Relaxed structures from a DFT study of the step SiH4(g) → SiH3* + H* (at neighbouring atoms of two dimers in one row (bare Si and bare Ge)) on clean Si(001)-2×1

They can include metastable forms, forms that only their symmetry keeps from distorting, and reference structures, such as a clean host or a free molecule. Many lattices were held, and may come from another functional. Learned potentials proposed many of the starting structures, and made any amorphous part.

A slab (1 Ge, 36 H and 112 Si atoms), relaxed in r2SCAN+rVV10 with the first 64 atoms held:
149
Lattice="15.3748 0 0 0 15.3748 0 0 0 22" pbc="T T F"
H 1.922 0.789 4.75
H 5.766 0.789 4.75
H 9.609 0.789 4.75
H 13.453 0.789 4.75
H 1.922 3.055 4.75
H 5.766 3.055 4.75
H 9.609 3.055 4.75
H 13.453 3.055 4.75
H 1.922 4.633 4.75
H 5.766 4.633 4.75
H 9.609 4.633 4.75
H 13.453 4.633 4.75
H 1.922 6.899 4.75
H 5.766 6.899 4.75
H 9.609 6.899 4.75
H 13.453 6.899 4.75
H 1.922 8.476 4.75
H 5.766 8.476 4.75
H 9.609 8.476 4.75
H 13.453 8.476 4.75
H 1.922 10.742 4.75
H 5.766 10.742 4.75
H 9.609 10.742 4.75
H 13.453 10.742 4.75
H 1.922 12.32 4.75
H 5.766 12.32 4.75
H 9.609 12.32 4.75
H 13.453 12.32 4.75
H 1.922 14.586 4.75
H 5.766 14.586 4.75
H 9.609 14.586 4.75
H 13.453 14.586 4.75
Si 1.922 1.922 5.718
Si 5.766 1.922 5.718
Si 9.609 1.922 5.718
Si 13.453 1.922 5.718
Si 1.922 5.766 5.718
Si 5.766 5.766 5.718
Si 9.609 5.766 5.718
Si 13.453 5.766 5.718
Si 1.922 9.609 5.718
Si 5.766 9.609 5.718
Si 9.609 9.609 5.718
Si 13.453 9.609 5.718
Si 1.922 13.453 5.718
Si 5.766 13.453 5.718
Si 9.609 13.453 5.718
Si 13.453 13.453 5.718
Si 0 1.922 7.077
Si 3.844 1.922 7.077
Si 7.687 1.922 7.077
Si 11.531 1.922 7.077
Si 0 5.766 7.077
Si 3.844 5.766 7.077
Si 7.687 5.766 7.077
Si 11.531 5.766 7.077
Si 0 9.609 7.077
Si 3.844 9.609 7.077
Si 7.687 9.609 7.077
Si 11.531 9.609 7.077
Si 0 13.453 7.077
Si 3.844 13.453 7.077
Si 7.687 13.453 7.077
Si 11.531 13.453 7.077
Si 3.898 0.003 8.423
Si 7.666 -0.001 8.43
Si 11.589 -0.001 8.432
Si 15.357 0.002 8.429
Si 3.862 3.844 8.437
Si 7.627 3.844 8.435
Si 11.542 3.841 8.437
Si 15.31 3.843 8.431
Si 3.909 7.685 8.426
Si 7.682 7.693 8.447
Si 11.591 7.69 8.437
Si 15.363 7.686 8.432
Si 3.862 11.53 8.432
Si 7.631 11.529 8.432
Si 11.552 11.529 8.432
Si 15.314 11.53 8.428
Si 1.949 0.002 9.685
Si 9.632 0.004 9.691
Si 1.889 3.845 9.688
Si 9.578 3.853 9.7
Si 1.957 7.684 9.687
Si 9.652 7.694 9.724
Si 1.893 11.529 9.686
Si 9.588 11.509 9.691
Si 5.78 0.016 9.872
Si 13.481 0.008 9.881
Si 13.423 3.844 9.888
Si 5.74 3.853 9.893
Si 5.788 7.677 9.883
Si 13.486 7.677 9.882
Si 5.741 11.524 9.884
Si 13.43 11.526 9.884
Si 1.918 1.922 11.012
Si 9.604 1.92 11.023
Si 1.923 5.765 11.018
Si 9.591 5.764 11.033
Si 1.925 9.607 11.01
Si 9.614 13.439 10.989
Si 1.917 13.454 11.007
Si 9.604 9.628 11.062
Si 5.76 1.926 11.293
Si 13.448 1.923 11.297
Si 5.785 5.768 11.313
Si 13.446 5.761 11.298
Si 5.753 9.598 11.285
Si 13.469 9.599 11.282
Si 5.728 13.467 11.259
Si 13.467 13.458 11.275
Si 3.733 1.82 12.545
Si 11.419 1.824 12.55
Si 0.103 2.029 12.548
Si 0.102 5.656 12.547
Si 3.745 5.874 12.547
Si 11.42 5.864 12.549
Si 3.736 9.496 12.546
Si 7.774 9.544 12.523
Si 0.113 9.708 12.541
Si 0.107 13.348 12.543
Si 7.76 13.455 12.469
Si 3.726 13.567 12.545
Si 11.438 13.565 12.509
Si 7.776 2.061 12.56
Si 7.82 5.73 12.555
Si 11.474 9.453 12.572
Si 0.99 0.003 13.281
Si 8.689 0.057 13.275
Si 2.853 3.85 13.282
Si 10.522 3.853 13.278
Si 0.99 7.679 13.284
Si 2.856 11.529 13.273
Si 10.747 11.503 13.302
Si 8.443 7.659 13.762
Ge 8.362 11.52 13.753
Si 3.215 0.005 14.007
Si 0.628 3.843 14.005
Si 8.301 3.881 13.981
Si 3.214 7.684 14.006
Si 10.873 7.66 14.004
Si 0.631 11.528 13.994
Si 10.91 15.367 13.99
H 7.806 7.681 15.113
Si 7.713 11.644 16.03
H 6.23 11.632 16.082
H 8.222 12.908 16.616
H 8.252 10.483 16.777

A slab (1 Ge, 36 H and 112 Si atoms), relaxed in rev-vdW-DF2 with the first 64 atoms held:
149
Lattice="15.3748 0 0 0 15.3748 0 0 0 22" pbc="T T F"
H 1.922 0.789 4.75
H 5.766 0.789 4.75
H 9.609 0.789 4.75
H 13.453 0.789 4.75
H 1.922 3.055 4.75
H 5.766 3.055 4.75
H 9.609 3.055 4.75
H 13.453 3.055 4.75
H 1.922 4.633 4.75
H 5.766 4.633 4.75
H 9.609 4.633 4.75
H 13.453 4.633 4.75
H 1.922 6.899 4.75
H 5.766 6.899 4.75
H 9.609 6.899 4.75
H 13.453 6.899 4.75
H 1.922 8.476 4.75
H 5.766 8.476 4.75
H 9.609 8.476 4.75
H 13.453 8.476 4.75
H 1.922 10.742 4.75
H 5.766 10.742 4.75
H 9.609 10.742 4.75
H 13.453 10.742 4.75
H 1.922 12.32 4.75
H 5.766 12.32 4.75
H 9.609 12.32 4.75
H 13.453 12.32 4.75
H 1.922 14.586 4.75
H 5.766 14.586 4.75
H 9.609 14.586 4.75
H 13.453 14.586 4.75
Si 1.922 1.922 5.718
Si 5.766 1.922 5.718
Si 9.609 1.922 5.718
Si 13.453 1.922 5.718
Si 1.922 5.766 5.718
Si 5.766 5.766 5.718
Si 9.609 5.766 5.718
Si 13.453 5.766 5.718
Si 1.922 9.609 5.718
Si 5.766 9.609 5.718
Si 9.609 9.609 5.718
Si 13.453 9.609 5.718
Si 1.922 13.453 5.718
Si 5.766 13.453 5.718
Si 9.609 13.453 5.718
Si 13.453 13.453 5.718
Si 0 1.922 7.077
Si 3.844 1.922 7.077
Si 7.687 1.922 7.077
Si 11.531 1.922 7.077
Si 0 5.766 7.077
Si 3.844 5.766 7.077
Si 7.687 5.766 7.077
Si 11.531 5.766 7.077
Si 0 9.609 7.077
Si 3.844 9.609 7.077
Si 7.687 9.609 7.077
Si 11.531 9.609 7.077
Si 0 13.453 7.077
Si 3.844 13.453 7.077
Si 7.687 13.453 7.077
Si 11.531 13.453 7.077
Si 3.897 0.004 8.435
Si 7.666 -0.001 8.441
Si 11.589 0 8.444
Si 15.357 0.002 8.441
Si 3.862 3.844 8.449
Si 7.627 3.844 8.447
Si 11.541 3.841 8.449
Si 15.309 3.843 8.444
Si 3.908 7.685 8.439
Si 11.593 7.69 8.448
Si 15.364 7.686 8.444
Si 3.862 11.53 8.443
Si 7.632 11.529 8.444
Si 11.552 11.529 8.443
Si 15.315 11.53 8.441
Si 7.682 7.693 8.457
Si 1.947 0.003 9.711
Si 9.631 0.005 9.715
Si 1.89 3.846 9.713
Si 9.578 3.853 9.726
Si 1.957 7.684 9.712
Si 9.652 7.691 9.744
Si 1.895 11.529 9.711
Si 9.591 11.509 9.716
Si 5.781 0.017 9.889
Si 13.482 0.009 9.899
Si 13.421 3.845 9.907
Si 5.738 3.854 9.913
Si 5.788 7.676 9.902
Si 13.488 7.676 9.901
Si 5.74 11.524 9.903
Si 13.428 11.526 9.903
Si 1.918 1.923 11.049
Si 1.924 9.608 11.047
Si 9.614 13.439 11.024
Si 1.918 13.454 11.043
Si 9.604 1.919 11.06
Si 1.923 5.765 11.055
Si 9.591 5.763 11.07
Si 9.603 9.624 11.092
Si 5.759 1.926 11.319
Si 13.448 1.923 11.324
Si 5.785 5.769 11.341
Si 13.443 5.761 11.326
Si 5.75 9.597 11.311
Si 13.467 9.598 11.308
Si 5.724 13.468 11.283
Si 13.468 13.459 11.301
Si 7.753 13.46 12.508
Si 3.738 1.811 12.589
Si 11.425 1.816 12.596
Si 0.096 2.038 12.592
Si 7.77 2.072 12.605
Si 0.095 5.647 12.591
Si 7.816 5.722 12.599
Si 3.75 5.884 12.592
Si 11.422 5.875 12.597
Si 11.473 9.437 12.61
Si 3.74 9.487 12.592
Si 7.769 9.535 12.56
Si 0.105 9.717 12.585
Si 0.102 13.339 12.587
Si 3.73 13.576 12.591
Si 11.444 13.58 12.552
Si 0.99 0.003 13.326
Si 8.695 0.063 13.325
Si 2.852 3.85 13.327
Si 10.518 3.852 13.324
Si 0.989 7.68 13.33
Si 2.853 11.529 13.32
Si 10.754 11.505 13.347
Si 8.446 7.654 13.812
Ge 8.353 11.518 13.802
Si 3.232 0.007 14.096
Si 0.61 3.843 14.092
Si 8.281 3.884 14.069
Si 3.231 7.685 14.096
Si 10.892 7.659 14.101
Si 0.611 11.528 14.083
Si 10.933 15.368 14.083
H 7.786 7.68 15.168
H 6.189 11.635 16.128
Si 7.685 11.646 16.089
H 8.193 12.921 16.681
H 8.22 10.477 16.849

A slab (1 Ge, 36 H and 112 Si atoms), relaxed in PBEsol with the first 64 atoms held:
149
Lattice="15.3748 0 0 0 15.3748 0 0 0 22" pbc="T T F"
H 1.922 0.789 4.75
H 5.766 0.789 4.75
H 9.609 0.789 4.75
H 13.453 0.789 4.75
H 1.922 3.055 4.75
H 5.766 3.055 4.75
H 9.609 3.055 4.75
H 13.453 3.055 4.75
H 1.922 4.633 4.75
H 5.766 4.633 4.75
H 9.609 4.633 4.75
H 13.453 4.633 4.75
H 1.922 6.899 4.75
H 5.766 6.899 4.75
H 9.609 6.899 4.75
H 13.453 6.899 4.75
H 1.922 8.476 4.75
H 5.766 8.476 4.75
H 9.609 8.476 4.75
H 13.453 8.476 4.75
H 1.922 10.742 4.75
H 5.766 10.742 4.75
H 9.609 10.742 4.75
H 13.453 10.742 4.75
H 1.922 12.32 4.75
H 5.766 12.32 4.75
H 9.609 12.32 4.75
H 13.453 12.32 4.75
H 1.922 14.586 4.75
H 5.766 14.586 4.75
H 9.609 14.586 4.75
H 13.453 14.586 4.75
Si 1.922 1.922 5.718
Si 5.766 1.922 5.718
Si 9.609 1.922 5.718
Si 13.453 1.922 5.718
Si 1.922 5.766 5.718
Si 5.766 5.766 5.718
Si 9.609 5.766 5.718
Si 13.453 5.766 5.718
Si 1.922 9.609 5.718
Si 5.766 9.609 5.718
Si 9.609 9.609 5.718
Si 13.453 9.609 5.718
Si 1.922 13.453 5.718
Si 5.766 13.453 5.718
Si 9.609 13.453 5.718
Si 13.453 13.453 5.718
Si 0 1.922 7.077
Si 3.844 1.922 7.077
Si 7.687 1.922 7.077
Si 11.531 1.922 7.077
Si 0 5.766 7.077
Si 3.844 5.766 7.077
Si 7.687 5.766 7.077
Si 11.531 5.766 7.077
Si 0 9.609 7.077
Si 3.844 9.609 7.077
Si 7.687 9.609 7.077
Si 11.531 9.609 7.077
Si 0 13.453 7.077
Si 3.844 13.453 7.077
Si 7.687 13.453 7.077
Si 11.531 13.453 7.077
Si 3.903 0.004 8.422
Si 7.667 -0.001 8.429
Si 11.593 -0.001 8.433
Si 15.358 0.002 8.428
Si 3.862 3.845 8.436
Si 7.621 3.844 8.435
Si 11.541 3.841 8.436
Si 15.304 3.843 8.431
Si 3.915 7.685 8.427
Si 7.684 7.693 8.447
Si 11.596 7.69 8.437
Si 15.363 7.686 8.431
Si 3.862 11.53 8.431
Si 7.625 11.529 8.431
Si 11.552 11.529 8.429
Si 15.307 11.53 8.429
Si 1.95 0.004 9.684
Si 9.632 0.002 9.692
Si 1.887 3.845 9.686
Si 9.576 3.852 9.699
Si 1.959 7.683 9.685
Si 9.654 7.695 9.724
Si 1.891 11.529 9.684
Si 9.586 11.507 9.686
Si 5.785 0.017 9.869
Si 13.486 0.008 9.879
Si 13.417 3.844 9.886
Si 5.736 3.855 9.894
Si 5.794 7.676 9.883
Si 13.49 7.676 9.882
Si 5.738 11.523 9.885
Si 13.423 11.526 9.884
Si 1.918 1.923 11.015
Si 9.603 1.919 11.026
Si 1.923 5.765 11.021
Si 9.594 5.762 11.036
Si 1.922 9.606 11.011
Si 9.612 13.435 10.991
Si 1.917 13.454 11.007
Si 9.605 9.632 11.064
Si 5.76 1.927 11.287
Si 13.448 1.923 11.291
Si 5.788 5.77 11.311
Si 13.445 5.76 11.294
Si 5.752 9.596 11.283
Si 13.467 9.598 11.278
Si 5.722 13.469 11.251
Si 13.468 13.458 11.27
Si 3.737 1.804 12.541
Si 11.424 1.807 12.548
Si 0.098 2.047 12.545
Si 0.097 5.636 12.544
Si 3.749 5.894 12.543
Si 3.736 9.478 12.542
Si 7.771 9.538 12.524
Si 0.108 9.726 12.539
Si 0.104 13.33 12.539
Si 7.752 13.457 12.463
Si 3.726 13.587 12.543
Si 11.441 13.589 12.504
Si 7.772 2.086 12.559
Si 7.821 5.717 12.556
Si 11.425 5.877 12.553
Si 11.474 9.43 12.57
Si 0.999 0.003 13.229
Si 8.708 0.07 13.226
Si 2.842 3.852 13.231
Si 10.507 3.851 13.227
Si 0.999 7.678 13.234
Si 2.843 11.53 13.22
Si 10.732 11.501 13.233
Ge 8.364 11.521 13.746
Si 8.459 7.651 13.753
Si 3.209 0.009 14.03
Si 0.632 3.843 14.028
Si 8.303 3.885 14.009
Si 3.208 7.685 14.028
Si 10.879 7.656 14.039
Si 0.634 11.528 14.018
Si 10.912 15.367 14.02
H 7.813 7.674 15.117
Si 7.787 11.652 16.046
H 6.292 11.663 16.143
H 8.337 12.918 16.626
H 8.332 10.469 16.783
